Relaxed point defects in Sn3Ta7O20 (C2/c)

Each is one defect in a periodic cell, named by the atoms that it adds and removes. Nearby atoms may have rearranged, and its site needn't be the most stable one. Unless it was free, the lattice is the bulk crystal's, which may come from another functional.

One O vacancy (O159Sn24Ta56, net moment 4.3 μB), relaxed in r2SCAN:
239
Lattice="0.2653 -9.6352 -5.6135 -0.2653 -9.6352 5.6135 -29.0686 -2.4088 0.002" pbc="T T T"
O -27.543 -12.392 -5.088
O -3.676 -9.434 -4.887
Ta -25.894 -13.232 -4.751
O -22.485 -12.131 -4.799
O -13.693 -9.469 -4.296
Sn 0.2 -8.526 -4.214
O -14.989 -11.861 -4.073
O -9.819 -11.75 -3.861
Ta -8.28 -10.881 -3.931
Sn -17.154 -10.822 -3.934
Ta -2.765 -10.834 -3.676
O -4.691 -11.887 -3.632
Ta -23.217 -10.829 -3.608
O -6.171 -9.734 -3.62
O -4.695 -7.071 -3.63
O -24.985 -11.831 -3.538
O -21.515 -14.633 -3.323
O -26.404 -14.32 -3.296
O -1.118 -9.99 -3.339
O -21.52 -9.816 -3.325
O -26.406 -9.503 -3.297
O -20.128 -12.151 -2.993
O -20.127 -7.335 -2.994
O -16.247 -14.034 -2.813
Ta -14.388 -13.256 -2.797
O -16.254 -9.249 -2.823
Ta -14.401 -8.432 -2.794
O -12.574 -12.448 -2.723
O -12.581 -7.625 -2.746
O -8.662 -14.358 -2.631
O -8.665 -9.529 -2.619
O -27.676 -16.509 -2.281
O -2.387 -12.18 -2.325
O -7.259 -11.871 -2.307
O -27.678 -11.691 -2.28
O -2.388 -7.364 -2.322
O -7.279 -7.048 -2.291
O -27.676 -6.875 -2.279
O -3.808 -14.671 -2.079
O -3.805 -9.853 -2.081
O -3.809 -5.039 -2.078
O -22.615 -16.758 -1.989
Ta -5.578 -15.678 -2.014
O -24.099 -14.61 -1.988
O -22.614 -11.939 -1.989
Ta -5.573 -10.854 -2.007
O -24.102 -9.793 -1.989
O -22.622 -7.128 -1.993
Ta -5.583 -6.038 -2.008
Ta -26.027 -15.667 -1.945
Ta -26.03 -10.847 -1.946
Ta -26.028 -6.03 -1.945
O -18.969 -14.745 -1.766
O -18.992 -9.905 -1.779
O -18.973 -5.108 -1.773
Ta -20.517 -15.614 -1.674
Ta -20.523 -10.801 -1.681
Ta -20.516 -5.973 -1.686
Sn -11.646 -6.021 -1.712
Sn -11.633 -15.722 -1.641
O -13.845 -14.672 -1.513
Sn -11.742 -10.873 -1.499
O -13.85 -9.832 -1.465
O -13.817 -4.994 -1.522
Sn -28.994 -17.973 -1.404
Sn -28.996 -13.155 -1.404
Sn -28.993 -8.338 -1.401
O -15.132 -17.081 -1.275
O -15.127 -7.414 -1.273
O -15.031 -12.22 -1.234
Sn -17.392 -8.378 -1.229
Sn -17.247 -18.06 -1.073
Sn -17.323 -13.328 -1.086
Ta -8.381 -13.242 -1.135
O -9.892 -12.345 -1.063
Ta -8.423 -8.403 -1.131
Sn -17.269 -3.637 -1.114
Ta -8.422 -3.588 -1.131
O -9.961 -17.184 -1.033
O -9.962 -7.533 -1.027
O -9.968 -2.725 -1.048
Ta -2.899 -13.268 -0.868
Ta -2.9 -8.45 -0.865
Ta -2.901 -3.635 -0.867
Ta -23.348 -18.066 -0.8
O -4.827 -17.037 -0.825
O -6.295 -14.374 -0.812
Ta -23.352 -13.245 -0.798
O -4.823 -12.217 -0.822
O -6.304 -9.558 -0.813
Ta -23.354 -8.432 -0.802
O -4.827 -7.402 -0.824
O -6.307 -4.738 -0.812
Ta -23.349 -3.613 -0.799
O -4.828 -2.584 -0.824
O -25.117 -17.065 -0.734
O -25.118 -12.246 -0.734
O -25.118 -7.428 -0.73
O -26.537 -19.396 -0.489
O -21.642 -19.074 -0.521
O -26.536 -14.578 -0.489
O -21.647 -14.255 -0.517
O -1.25 -14.108 -0.53
O -26.538 -9.758 -0.49
O -21.658 -9.443 -0.516
O -1.251 -9.291 -0.529
O -26.537 -4.942 -0.489
O -21.647 -4.62 -0.514
O -1.252 -4.474 -0.53
O -20.265 -16.736 -0.186
O -20.257 -11.919 -0.187
O -20.269 -7.1 -0.191
O -20.257 -2.286 -0.188
O -16.36 -19.67 -0.025
Ta -14.523 -15.676 0.017
O -16.394 -14.9 -0.032
Ta -14.809 -10.727 -0.003
O -16.528 -9.98 -0.034
O -12.692 -6.813 0.038
Ta -14.524 -6.021 0
O -16.368 -5.212 -0.028
O -12.688 -2.017 0.047
Ta -14.525 -1.222 0.009
O -12.715 -16.51 0.055
O -8.791 -19.4 0.186
O -8.788 -14.593 0.181
O -8.792 -9.754 0.19
O -8.802 -4.945 0.183
O -27.809 -17.21 0.525
O -7.413 -17.065 0.516
O -2.523 -16.74 0.484
O -27.809 -12.392 0.525
O -7.4 -12.243 0.518
O -2.522 -11.921 0.484
O -27.81 -7.574 0.526
O -7.409 -7.425 0.513
O -2.523 -7.103 0.484
O -7.41 -2.61 0.509
O -2.522 -2.286 0.482
O -3.935 -14.251 0.729
O -3.941 -9.434 0.729
O -3.942 -4.615 0.728
O -24.231 -19.101 0.819
Ta -5.713 -18.067 0.799
O -22.753 -16.949 0.814
O -24.231 -14.282 0.819
Ta -5.706 -13.253 0.803
O -22.75 -12.13 0.814
O -24.235 -9.465 0.82
Ta -5.712 -8.436 0.797
O -22.745 -7.321 0.821
O -24.231 -4.648 0.82
Ta -5.714 -3.615 0.799
Ta -26.159 -18.049 0.86
Ta -26.159 -13.232 0.862
Sn -11.823 -12.961 0.893
Ta -26.159 -8.415 0.864
O -19.105 -18.965 1.026
O -19.102 -14.144 1.033
O -19.127 -9.321 1.043
O -19.101 -4.512 1.043
Ta -20.645 -18.095 1.127
Ta -20.648 -13.277 1.123
Ta -20.673 -8.437 1.128
Sn -11.758 -8.379 1.105
Ta -20.642 -3.641 1.128
Sn -11.774 -18.085 1.175
Sn -11.742 -3.549 1.175
O -14.002 -14.293 1.293
O -13.984 -9.493 1.284
O -13.97 -4.631 1.301
Sn -0.065 -13.345 1.4
Sn -0.064 -8.528 1.402
Sn -29.132 -6.117 1.404
O -15.263 -16.706 1.535
O -15.245 -11.857 1.491
O -15.228 -7.046 1.526
Ta -8.559 -15.703 1.679
Sn -17.423 -15.61 1.714
O -10.098 -11.747 1.742
Ta -8.546 -10.885 1.672
Ta -8.553 -6.071 1.671
Sn -17.416 -5.967 1.697
O -10.101 -16.571 1.777
Sn -17.61 -10.737 1.822
O -10.097 -6.943 1.771
Ta -3.031 -15.652 1.942
Ta -3.032 -10.834 1.942
Ta -3.032 -6.015 1.942
Ta -23.484 -15.648 2.007
O -6.433 -14.552 1.996
O -4.957 -11.887 1.986
Ta -23.482 -10.827 2.009
O -6.441 -9.736 1.992
O -4.958 -7.071 1.981
Ta -23.481 -6.008 2.011
O -6.439 -4.919 1.991
O -25.251 -16.648 2.074
O -25.25 -11.831 2.075
O -25.248 -7.014 2.074
O -1.383 -14.809 2.275
O -21.782 -14.634 2.289
O -26.671 -14.32 2.318
O -1.384 -9.991 2.277
O -21.787 -9.81 2.292
O -26.672 -9.503 2.319
O -1.384 -5.172 2.276
O -20.405 -12.151 2.615
O -20.401 -7.329 2.62
O -16.506 -14.036 2.77
Ta -14.646 -13.235 2.792
O -12.846 -12.4 2.79
O -16.532 -9.217 2.78
Ta -14.661 -8.436 2.812
O -12.832 -7.651 2.846
O -8.924 -14.347 2.992
O -8.932 -9.538 2.994
O -2.654 -12.182 3.291
O -7.545 -11.866 3.321
O -27.941 -11.694 3.333
O -2.655 -7.363 3.291
O -7.544 -7.051 3.319
O -4.075 -9.854 3.536
O -24.365 -14.61 3.627
O -22.883 -11.943 3.623
Ta -5.847 -10.856 3.605
O -24.366 -9.794 3.627
Ta -26.293 -10.85 3.668
O -19.218 -9.958 3.8
Sn -11.901 -10.884 3.928
Ta -20.78 -10.8 3.937
O -14.098 -9.83 4.104
Sn -29.261 -13.157 4.21
O -15.376 -12.239 4.338
Ta -8.681 -8.413 4.484
Ta -3.167 -8.451 4.747
O -6.572 -9.552 4.798
O -25.382 -12.248 4.883
O -1.517 -9.291 5.084
